Relaxed structures from a DFT study of the aqueous cleavage of the Sn-O bond of Sn(OH)3-OSn(OH)3 (a cluster model of SnO2) by two HF; 3 further explicit waters, its parts already together

They can include metastable forms and fragments. Learned potentials proposed many of the starting structures.

The reactants' complex (2 F, 14 H, 10 O and 2 Sn atoms, singlet), relaxed in B3LYP-D4 in a continuum of water:
28
pbc="F F F"
O -1.306 -1.849 -1.723
Sn -0.269 -1.68 0.194
O 1.468 -1.358 -1.067
O -1.982 -1.96 1.196
O -0.471 0.376 0.08
Sn 0.855 2.061 0.275
O 1.857 1.148 -1.225
O 0.953 -1.28 1.944
O 2.213 3.556 0.387
F -2.84 1.355 -0.424
F -3.261 -0.232 -2.012
O 1.228 1.256 2.097
O -0.707 3.258 -0.038
O 0.331 -3.587 0.157
H -0.731 -1.765 -2.504
H 2.262 -1.858 -0.811
H -3.088 0.57 -1.247
H 1.733 -0.37 -1.175
H 1.797 -1.762 1.976
H 1.876 4.297 0.915
H 2.74 1.523 -1.374
H -1.41 0.671 -0.058
H 2.005 1.657 2.519
H -2.489 -1.136 1.273
H -1.531 2.759 -0.205
H 1.153 -0.282 2.085
H -2.083 -1.218 -1.862
H -0.302 -4.153 0.629

The products' complex (2 F, 14 H, 10 O and 2 Sn atoms, singlet), relaxed in B3LYP-D4 in a continuum of water:
28
pbc="F F F"
O -2.712 -0.336 -1.558
Sn -1.12 0.93 -1.605
O 0.086 -0.634 -2.025
O -1.535 2.183 -3.088
O 0.774 1.997 -1.379
Sn 1.725 -0.526 1.747
O -0.413 -0.475 1.609
O 1.745 0.4 3.536
O 1.922 1.243 0.742
F 3.695 -0.912 1.652
F 1.425 -2.366 2.488
O 1.667 -1.479 -0.201
O -1.449 1.546 0.287
O -1.813 -2.217 0.238
H -3.52 0.11 -1.258
H -2.25 -1.605 -0.409
H -2.373 1.937 -3.515
H -0.896 -1.22 1.123
H 1.535 -0.218 4.253
H 1.388 1.914 -2.127
H 1.036 -1.111 -0.922
H -0.438 -1.412 -2.279
H -0.792 0.371 1.216
H 2.546 -1.566 -0.607
H 1.278 1.685 -0.524
H -0.978 2.371 0.492
H 2 1.992 1.354
H -2.534 -2.601 0.759

An intermediate (2 F, 14 H, 10 O and 2 Sn atoms, singlet), relaxed in B3LYP-D4 in a continuum of water:
28
pbc="F F F"
O -1.448 2.029 0.897
Sn -1.768 0.225 -0.312
O -2.246 1.345 -1.919
O -3.7 -0.076 0.176
O 0.293 0.405 -0.807
Sn 2.016 -0.812 -0.54
O 1.181 -1.575 1.317
O 0.899 -2.216 -1.509
O 2.815 0.654 0.616
F 3.561 -2.065 -0.282
F 2.793 -0.083 -2.239
O -1.186 -0.758 1.389
O -1.585 -1.62 -1.477
O 0.927 2.083 1.927
H -1.593 2.853 0.4
H -1.459 1.551 -2.447
H -4.287 0.268 -0.515
H 0.186 -1.275 1.419
H -2.135 -2.352 -1.15
H 3.45 1.192 0.117
H 0.549 1.341 -0.864
H -0.505 2.085 1.291
H 1.656 -1.275 2.11
H -1.839 -1.422 1.662
H 1.128 -3.121 -1.244
H -0.61 -1.957 -1.506
H 1.275 2.976 2.072
H 1.632 1.598 1.416

An intermediate (2 F, 14 H, 10 O and 2 Sn atoms, singlet), relaxed in B3LYP-D4 in a continuum of water:
28
pbc="F F F"
O -1.619 -2.055 -0.826
Sn -0.148 -1.745 0.78
O 1.147 -1.503 -0.96
O -1.569 -1.863 2.206
O -0.718 0.283 0.539
Sn 0.24 2.048 -0.081
O 1.38 0.959 -1.379
O 1.389 -0.951 1.885
O 1.693 1.543 1.461
F -0.901 2.974 1.282
F -2.084 -0.085 -2.244
O 1.108 3.77 -0.635
O -1.358 2.087 -1.503
O 0.31 -3.708 0.829
H -1.826 -1.22 -1.408
H 0.828 -1.947 -1.763
H -1.678 1.12 -1.852
H 1.29 -0.499 -1.196
H 1.637 0.533 1.695
H 1.6 2.038 2.293
H 2.307 1.248 -1.378
H -1.68 0.391 0.606
H 0.771 4.513 -0.11
H -1.677 -2.78 2.501
H -1.197 2.652 -2.277
H 2.2 -1.481 1.829
H -2.47 -2.399 -0.505
H 1.026 -3.924 0.211

An intermediate (2 F, 14 H, 10 O and 2 Sn atoms, singlet), relaxed in B3LYP-D4 in a continuum of water:
28
pbc="F F F"
O -0.257 -0.851 2.254
Sn -1.792 -0.06 0.915
O -2.65 0.915 -0.657
O -1.26 -1.613 -0.292
O 0.501 0.978 -0.055
Sn 2.303 -0.185 -0.642
O 1.86 -1.364 0.961
O 0.814 -1.334 -1.693
O 3.87 -1.213 -1.365
F 2.327 1.013 -2.238
F 3.321 1.165 0.431
O -1.536 1.631 1.972
O -3.303 -1.005 1.836
O -0.723 2.332 -1.811
H 0.636 -1.055 1.771
H -3.047 0.28 -1.275
H -1.135 -2.432 0.215
H 0.696 1.592 0.676
H -0.067 -1.453 -1.149
H 4.056 -1.99 -0.815
H 0.121 1.564 -0.823
H -0.05 -0.257 2.995
H -2.06 2.349 1.581
H 2.635 -1.507 1.528
H 0.576 -0.979 -2.566
H -3.727 -0.427 2.492
H -1.558 1.861 -1.529
H -0.55 2.046 -2.721
